Relaxed crystal structures

MnFe6Al5 (Cmmm), relaxed in r2SCAN:
{"group": "Cmmm", "cell": {"a": 4.28, "b": 12.821, "c": 5.503}, "sites": [["Mn", "2a", 0, 0, 0], ["Fe", "4l", 0, 0.5, 0.2628], ["Fe", "8n", 0, 0.1664, 0.2431], ["Al", "2d", 0, 0, 0.5], ["Al", "4i", 0, 0.3382, 0], ["Al", "4j", 0, 0.3296, 0.5]]}

NbFe3Al2 (C2/m), relaxed in r2SCAN:
{"group": "C2/m", "cell": {"a": 7.191, "b": 4.266, "c": 10.342, "beta": 92.45}, "sites": [["Nb", "4i", 0.3398, 0, 0.1673], ["Fe", "4i", 0.0087, 0, 0.2549], ["Fe", "4i", 0.3299, 0, 0.9164], ["Fe", "4i", 0.3524, 0, 0.4264], ["Al", "2a", 0, 0, 0], ["Al", "2c", 0, 0, 0.5], ["Al", "4i", 0.3201, 0, 0.67]]}

VFe3Al2 (Cmmm), relaxed in r2SCAN:
{"group": "Cmmm", "cell": {"a": 4.087, "b": 12.326, "c": 5.701}, "sites": [["V", "4i", 0, 0.1623, 0], ["Fe", "4k", 0, 0, 0.2471], ["Fe", "8n", 0, 0.3301, 0.2401], ["Al", "2b", 0.5, 0, 0], ["Al", "2c", 0.5, 0, 0.5], ["Al", "4j", 0, 0.1658, 0.5]]}
